Relaxed structures: In0.9375Al0.0625As/Zn0.1875Cd0.5Mg0.3125Se on ZnSe0.25Te0.75(110)

Each layer is strained to the substrate's lattice, and an alloy is one quasirandom cell.

Bulk In0.9375Al0.0625As, strained in its (110) plane (In0.9375Al0.0625As), relaxed in r2SCAN+rVV10:
{"group": "Pmm2", "cell": {"a": 8.453, "b": 8.656, "c": 11.954}, "sites": [["Al", "1a", 0, 0, 0.2495], ["As", "2e", 0.2382, 0, 0.3683], ["As", "2e", 0.2501, 0, 0.876], ["As", "2f", 0.2488, 0.5, 0.8785], ["As", "2f", 0.2499, 0.5, 0.3759], ["As", "2g", 0, 0.2379, 0.1338], ["As", "2g", 0, 0.25, 0.626], ["As", "2h", 0.5, 0.2491, 0.6236], ["As", "2h", 0.5, 0.25, 0.1261], ["In", "1a", 0, 0, 0.7489], ["In", "1b", 0, 0.5, 0.2484], ["In", "1b", 0, 0.5, 0.7494], ["In", "1c", 0.5, 0, 0.2492], ["In", "1c", 0.5, 0, 0.7483], ["In", "1d", 0.5, 0.5, 0.2489], ["In", "1d", 0.5, 0.5, 0.7492], ["In", "4i", 0.2472, 0.248, 0.0014], ["In", "4i", 0.2481, 0.2475, 0.4965]]}

Bulk Zn0.1875Cd0.5Mg0.3125Se, strained in its (110) plane (8 Cd, 5 Mg, 16 Se and 3 Zn atoms), relaxed in r2SCAN+rVV10:
32
Lattice="8.4527 0 0 0 11.954 0 0 0 8.4314" pbc="T T T"
Se 2.115 4.71 1.058
Se 6.34 4.654 1.116
Zn 4.243 6.011 1.067
Zn 8.438 6.007 1.071
Se 2 10.512 1.106
Se 6.464 10.465 1.063
Cd 4.245 11.914 1.063
Zn 8.446 11.935 1.065
Se 8.389 1.455 3.039
Se 4.232 7.494 3.037
Cd 2.072 3.024 3.102
Mg 6.349 3.023 3.111
Se 8.449 7.418 3.1
Mg 2.084 8.909 3.101
Mg 6.37 8.927 3.116
Se 4.266 1.56 3.155
Se 6.4 4.469 5.214
Cd 4.246 6.007 5.248
Se 2.113 10.354 5.214
Se 2.055 4.533 5.266
Mg 8.43 6.004 5.253
Se 6.346 10.302 5.279
Cd 4.245 11.911 5.252
Cd 8.44 11.931 5.25
Se 4.233 1.516 7.376
Cd 2.085 3.039 7.438
Cd 6.378 3.049 7.441
Se 8.393 7.357 7.442
Cd 2.082 8.912 7.432
Mg 6.37 8.928 7.445
Se 0.004 1.405 7.491
Se 4.281 7.434 7.493

A superlattice of the two layers (2 Al, 32 As, 16 Cd, 30 In, 10 Mg, 32 Se and 6 Zn atoms), relaxed in r2SCAN:
128
Lattice="8.4527 0 0 0 11.954 0 0 0 34.1746" pbc="T T T"
As 2.111 4.493 1.123
As 6.337 4.486 1.094
As 6.338 10.416 1.063
As 2.111 10.485 1.088
In 4.229 5.988 1.2
In 8.445 5.987 1.194
In 4.25 11.947 1.201
In 8.426 11.947 1.195
As 4.23 1.543 3.312
As 8.445 1.544 3.31
In 2.112 3.086 3.332
In 6.337 3.083 3.295
As 4.23 7.549 3.296
As 8.446 7.551 3.286
In 2.112 9.07 3.278
In 6.337 9.09 3.32
In 4.247 0.054 5.481
In 8.429 0.055 5.485
As 6.339 4.55 5.465
As 2.111 4.588 5.493
In 4.244 6.103 5.486
In 8.432 6.103 5.475
As 2.111 10.512 5.463
As 6.339 10.429 5.596
As 0.001 1.554 7.636
As 4.224 1.56 7.621
In 2.111 3.085 7.636
In 6.341 3.077 7.629
As 4.328 7.623 7.638
As 8.35 7.622 7.628
In 2.111 9.044 7.632
Al 6.34 9.044 7.646
As 6.339 10.428 9.698
In 4.25 0.054 9.761
In 8.43 0.053 9.786
As 6.341 4.542 9.797
As 2.113 4.574 9.788
In 4.244 6.091 9.784
In 8.436 6.093 9.774
As 2.114 10.517 9.795
As 4.237 1.512 11.943
In 2.116 3.06 11.946
As 8.446 1.512 11.976
In 6.34 3.055 11.953
As 0.001 7.542 11.955
As 4.228 7.53 11.973
In 2.118 9.059 11.967
In 6.338 9.06 11.963
In 4.255 0.069 14.141
As 6.348 4.55 14.104
As 2.113 4.585 14.095
In 8.438 6.104 14.143
As 2.115 10.52 14.143
In 8.431 0.072 14.184
In 4.25 6.106 14.177
As 6.344 10.426 14.228
In 2.09 3.041 16.194
In 6.365 3.032 16.222
In 2.1 8.931 16.22
Al 6.365 8.977 16.232
As 4.226 1.569 16.274
As 8.343 7.522 16.345
As 0.004 1.489 16.39
As 4.345 7.566 16.361
Se 2.114 4.699 18.292
Zn 8.421 6.048 18.283
Zn 4.262 6.052 18.264
Se 6.457 10.373 18.251
Cd 4.24 11.906 18.288
Zn 8.448 11.927 18.281
Se 6.34 4.617 18.377
Se 1.998 10.46 18.409
Se 8.383 1.383 20.312
Cd 2.074 2.958 20.326
Se 4.229 7.425 20.321
Mg 6.37 8.832 20.346
Se 4.276 1.496 20.434
Mg 6.357 2.961 20.368
Se 8.45 7.346 20.397
Mg 2.083 8.826 20.389
Se 6.409 4.4 22.467
Se 2.057 4.453 22.507
Cd 4.249 5.928 22.517
Mg 8.441 5.924 22.531
Se 6.341 10.23 22.494
Se 2.11 10.29 22.476
Cd 4.243 11.846 22.528
Cd 8.435 11.861 22.516
Se 8.45 1.336 24.747
Se 4.229 1.442 24.657
Cd 2.082 2.968 24.688
Cd 6.371 2.98 24.693
Se 8.388 7.294 24.699
Se 4.285 7.374 24.745
Cd 2.081 8.846 24.691
Mg 6.369 8.869 24.668
Se 2.114 4.641 26.74
Zn 4.242 5.948 26.744
Se 6.461 10.385 26.732
Zn 8.44 11.863 26.744
Se 6.337 4.587 26.796
Zn 8.437 5.94 26.755
Se 1.997 10.441 26.798
Cd 4.244 11.846 26.783
Se 8.388 1.395 28.704
Se 4.232 7.426 28.712
Cd 2.076 2.957 28.792
Mg 6.358 2.963 28.789
Se 8.45 7.336 28.79
Mg 2.082 8.822 28.773
Mg 6.374 8.841 28.777
Se 4.277 1.497 28.874
Se 6.407 4.397 30.892
Cd 4.247 5.914 30.903
Mg 8.445 5.919 30.938
Se 6.342 10.219 30.934
Se 2.11 10.274 30.866
Cd 8.438 11.834 30.885
Se 2.06 4.444 30.973
Cd 4.24 11.819 30.954
Se 4.23 1.395 33.116
Se 8.449 1.373 33.084
Cd 6.348 3 33.145
Se 4.266 7.409 33.116
Se 8.406 7.368 33.075
Mg 6.349 8.902 33.129
Cd 2.105 2.988 33.186
Cd 2.094 8.959 33.169
